Relaxed structures: Li2MnSnSe4

Biaxial strain was applied to Li2MnSnSe4 in the (110) plane. Positive strain is tensile. The atoms and the rest of the lattice relaxed, so that the only stress is the imposed one.

Li2MnSnSe4 (I-4), spin-polarized, relaxed in PBEsol (VASP):
{"group": "I-4", "cell": {"a": 5.907, "c": 11.375}, "sites": [["Li", "2a", 0, 0, 0], ["Li", "2c", 0, 0.5, 0.25], ["Mn", "2b", 0, 0, 0.5], ["Se", "8g", 0.2464, 0.2471, 0.6204], ["Sn", "2d", 0, 0.5, 0.75]]}

Li2MnSnSe4 (I-4), -1.5% biaxial strain in the (110) plane, spin-polarized, relaxed in r2SCAN (VASP):
{"group": "P2", "cell": {"a": 5.944, "b": 11.341, "c": 5.956, "beta": 91.63}, "sites": [["Li", "1a", 0, 0.0009, 0], ["Li", "1b", 0, 0.2528, 0.5], ["Li", "1c", 0.5, 0.7529, 0], ["Li", "1d", 0.5, 0.501, 0.5], ["Mn", "1a", 0, 0.5019, 0], ["Mn", "1d", 0.5, 0.002, 0.5], ["Se", "2e", 0.2462, 0.8762, 0.2533], ["Se", "2e", 0.25, 0.6209, 0.75], ["Se", "2e", 0.25, 0.1208, 0.7501], ["Se", "2e", 0.2538, 0.3762, 0.2468], ["Sn", "1b", 0, 0.7501, 0.5], ["Sn", "1c", 0.5, 0.2501, 0]]}

Li2MnSnSe4 (I-4), -1.5% biaxial strain in the (110) plane, spin-polarized, relaxed in PBEsol (VASP):
{"group": "C2", "cell": {"a": 8.228, "b": 11.204, "c": 5.908, "beta": 134.08}, "sites": [["Li", "2a", 0, 0.9969, 0], ["Li", "2b", 0, 0.7474, 0.5], ["Mn", "2a", 0, 0.4987, 0], ["Se", "4c", 0.2487, 0.3818, 0.4932], ["Se", "4c", 0.25, 0.1217, 0.9967], ["Sn", "2b", 0, 0.2499, 0.5]]}

Li2MnSnSe4 (I-4), +1.5% biaxial strain in the (110) plane, spin-polarized, relaxed in r2SCAN (VASP):
{"group": "P2", "cell": {"a": 5.957, "b": 11.686, "c": 5.968, "beta": 91.57}, "sites": [["Li", "1a", 0, 0.0017, 0], ["Li", "1b", 0, 0.7514, 0.5], ["Li", "1c", 0.5, 0.2514, 0], ["Li", "1d", 0.5, 0.5016, 0.5], ["Mn", "1a", 0, 0.5007, 0], ["Mn", "1d", 0.5, 0.0007, 0.5], ["Se", "2e", 0.2445, 0.3757, 0.2544], ["Se", "2e", 0.2499, 0.6221, 0.7542], ["Se", "2e", 0.2501, 0.1221, 0.7458], ["Se", "2e", 0.2554, 0.8757, 0.2456], ["Sn", "1b", 0, 0.2506, 0.5], ["Sn", "1c", 0.5, 0.7506, 0]]}

Li2MnSnSe4 (I-4), +1.5% biaxial strain in the (110) plane, spin-polarized, relaxed in PBEsol (VASP):
{"group": "C2", "cell": {"a": 8.232, "b": 11.546, "c": 5.906, "beta": 134.13}, "sites": [["Li", "2a", 0, 0.0027, 0], ["Li", "2b", 0, 0.2521, 0.5], ["Mn", "2a", 0, 0.501, 0], ["Se", "4c", 0.2459, 0.6193, 0.4903], ["Se", "4c", 0.2497, 0.3777, 0.0056], ["Sn", "2b", 0, 0.7501, 0.5]]}

Li2MnSnSe4 (I-4), +3% biaxial strain in the (110) plane, spin-polarized, relaxed in r2SCAN (VASP):
{"group": "C2", "cell": {"a": 8.212, "b": 11.859, "c": 5.972, "beta": 133.43}, "sites": [["Li", "2a", 0, 0.0033, 0], ["Li", "2b", 0, 0.253, 0.5], ["Mn", "2a", 0, 0.5022, 0], ["Se", "4c", 0.2437, 0.8741, 0.9853], ["Se", "4c", 0.2454, 0.6213, 0.4932], ["Sn", "2b", 0, 0.7507, 0.5]]}

Li2MnSnSe4 (I-4), +3% biaxial strain in the (110) plane, spin-polarized, relaxed in PBEsol (VASP):
{"group": "C2", "cell": {"a": 8.125, "b": 11.716, "c": 5.909, "beta": 133.28}, "sites": [["Li", "2a", 0, 0.0051, 0], ["Li", "2b", 0, 0.2538, 0.5], ["Mn", "2a", 0, 0.5016, 0], ["Se", "4c", 0.2449, 0.6186, 0.4865], ["Se", "4c", 0.2478, 0.8761, 0.9894], ["Sn", "2b", 0, 0.7502, 0.5]]}

Li2MnSnSe4 (I-4), +3% biaxial strain in the (110) plane, other dimensions held, spin-polarized, relaxed in r2SCAN (VASP):
{"group": "C2", "cell": {"a": 8.421, "b": 11.859, "c": 6.044, "beta": 134.15}, "sites": [["Li", "2a", 0, 0.0017, 0], ["Li", "2b", 0, 0.2514, 0.5], ["Mn", "2a", 0, 0.5014, 0], ["Se", "4c", 0.2413, 0.6223, 0.492], ["Se", "4c", 0.2449, 0.8752, 0.984], ["Sn", "2b", 0, 0.7504, 0.5]]}

Li2MnSnSe4 (I-4), +3% biaxial strain in the (110) plane, other dimensions held, spin-polarized, relaxed in PBEsol (VASP):
{"group": "C2", "cell": {"a": 8.353, "b": 11.716, "c": 5.996, "beta": 134.15}, "sites": [["Li", "2a", 0, 0.0024, 0], ["Li", "2b", 0, 0.2517, 0.5], ["Mn", "2a", 0, 0.501, 0], ["Se", "4c", 0.2404, 0.6199, 0.4856], ["Se", "4c", 0.2496, 0.8775, 0.9881], ["Sn", "2b", 0, 0.7502, 0.5]]}
